Relaxed point defects in HgBe3Te4 (P63mc)

Each is one defect in a periodic cell, named by the atoms that it adds and removes. Nearby atoms may have rearranged, and its site needn't be the most stable one. Unless it was free, the lattice is the bulk crystal's, which may come from another functional.

One interstitial H atom (Be18HHg6Te24, charge +1), loosely relaxed in r2SCAN+rVV10:
49
Lattice="8.2475 0 -6.8202 -4.1238 7.1426 -6.8202 4.1238 7.1426 6.8202" pbc="T T T"
Be 6.085 6.016 -10.352
Be 2.088 5.992 -10.309
Be 4.109 9.41 -10.313
Te 2.226 6.093 -7.854
Te 5.952 6.153 -7.868
Te 4.15 9.372 -7.857
Be 4.115 4.858 -6.9
Be 2.132 8.346 -6.911
Be 6.172 8.384 -6.882
Hg 0.017 4.793 -6.846
Hg 4.136 11.927 -6.769
H 8.211 4.878 -5.561
Te 2.228 8.263 -4.462
Te 6.326 1.101 -4.438
Te 4.1 4.967 -4.447
Te -2.218 8.275 -4.446
Te 6.021 8.282 -4.432
Te 8.213 12.116 -4.446
Te -0.026 4.778 -4.082
Te 4.1 11.92 -4.039
Te 8.22 4.804 -3.863
Be 2.109 6.019 -3.533
Be 6.031 6.056 -3.455
Be 4.11 9.481 -3.49
Hg 4.109 2.397 -3.383
Hg 0.014 9.527 -3.381
Hg 8.252 9.557 -3.382
Te 0.017 2.099 -1.054
Te 2.325 6.137 -1.06
Te 6.044 6.097 -1.007
Te 10.47 6.071 -1.009
Te 4.151 9.361 -1.03
Te 1.911 13.238 -1.03
Hg 0.019 4.777 -0.748
Te 4.15 2.432 -0.64
Te 0.025 9.579 -0.638
Te 8.266 9.575 -0.638
Be 2.07 1.193 -0.071
Be 4.163 4.852 -0.062
Be 10.342 8.325 -0.064
Be 2.128 8.372 -0.077
Be 6.162 8.354 -0.071
Be 0.021 12.014 -0.079
Te 4.106 4.965 2.392
Te 2.201 8.249 2.37
Te 6.025 8.257 2.375
Be 6.115 6.005 3.326
Be 4.113 9.446 3.291
Be 2.165 6.04 3.372

One interstitial H atom (Be18HHg6Te24, charge -1), loosely relaxed in r2SCAN+rVV10:
49
Lattice="8.2475 0 -6.8202 -4.1238 7.1426 -6.8202 4.1238 7.1426 6.8202" pbc="T T T"
H 4.206 7.1 -12.945
Be 6.081 5.993 -10.288
Be 4.126 9.397 -10.349
Te 2.223 6.102 -7.873
Te 4.229 9.283 -7.894
Te 6.057 5.984 -7.841
Be 6.243 8.232 -6.955
Be 4.11 4.86 -6.938
Be 2.174 8.382 -6.94
Hg 0.085 4.708 -6.789
Hg 4.176 11.828 -6.845
Be -2.929 7.792 -6.669
Be 8.305 12.946 -6.683
Te 6.296 1.097 -4.507
Te 4.108 4.91 -4.474
Te 2.245 8.203 -4.477
Te 6.024 8.206 -4.481
Te -2.169 8.242 -4.414
Te 8.229 12.067 -4.413
Te 8.243 4.722 -4.074
Te -0.032 4.752 -4.057
Te 4.126 11.883 -4.099
Be 2.119 5.947 -3.525
Be 6.117 5.961 -3.529
Be 4.128 9.43 -3.532
Hg 8.268 9.448 -3.475
Be 6.23 13.135 -3.515
Hg 4.156 2.368 -3.272
Hg 0.079 9.514 -3.321
Te 2.043 13.156 -1.171
Te -0.107 2.216 -1.111
Te 2.311 5.981 -1.077
Te 6.101 6.093 -1.063
Te 10.402 6.133 -1.097
Te 4.114 9.301 -1.078
Te 8.16 9.601 -0.716
Te 4.232 2.432 -0.584
Te 0.035 9.449 -0.624
Be 2.086 8.227 -0.165
Be 10.219 8.395 -0.175
Be 4.257 4.806 -0.131
Be 6.13 8.336 -0.113
Hg 0.099 4.75 0.004
Te 4.123 4.925 2.344
Te 2.231 8.184 2.303
Te 6.056 8.262 2.348
Be 6.117 5.985 3.224
Be 2.116 5.958 3.281
Be 4.112 9.427 3.259

One interstitial H atom (Be18HHg6Te24, atomic moments summing to 0.6 μB), relaxed in r2SCAN+rVV10:
49
Lattice="8.2475 0 -6.8202 -4.1238 7.1426 -6.8202 4.1238 7.1426 6.8202" pbc="T T T"
Be 6.082 6.035 -10.373
Be 2.086 6.007 -10.321
Be 4.114 9.444 -10.262
Te 2.214 6.085 -7.865
Te 5.958 6.143 -7.935
Te 4.143 9.354 -7.805
Be 6.259 1.208 -6.894
Be 4.136 4.874 -6.942
Be 2.123 8.333 -6.91
Be 6.161 8.336 -6.891
Hg 0.013 4.793 -6.813
H 8.216 4.849 -5.511
Te 4.132 4.976 -4.48
Te -2.245 8.29 -4.479
Te 2.221 8.263 -4.467
Te 8.213 12.117 -4.457
Te 6.345 1.125 -4.439
Te 6.032 8.256 -4.433
Te -0.026 4.779 -4.076
Te 4.1 11.922 -4.047
Te 8.221 4.781 -3.655
Be 2.128 6.008 -3.562
Be 4.121 9.477 -3.505
Hg 4.112 2.413 -3.395
Be 6.074 6.028 -3.433
Hg -0.009 9.522 -3.398
Hg 8.263 9.546 -3.397
Te 0.009 2.132 -1.117
Te 2.327 6.133 -1.135
Te 6.029 6.108 -0.976
Te 10.492 6.091 -0.981
Te 4.154 9.38 -1.044
Te 1.923 13.23 -1.046
Te 4.144 2.437 -0.648
Te 0.016 9.567 -0.649
Te 8.274 9.573 -0.649
Hg 0.034 4.801 -0.464
Be 2.032 1.205 -0.115
Be 4.132 4.876 -0.077
Be 2.135 8.344 -0.124
Be 6.157 8.364 -0.077
Be 0.032 12.011 -0.089
Hg 8.265 4.796 0.025
Te 2.199 8.219 2.334
Te 4.084 4.969 2.385
Te 6.026 8.262 2.365
Be 6.107 5.999 3.313
Be 4.096 9.441 3.267
Be 2.122 6.016 3.389
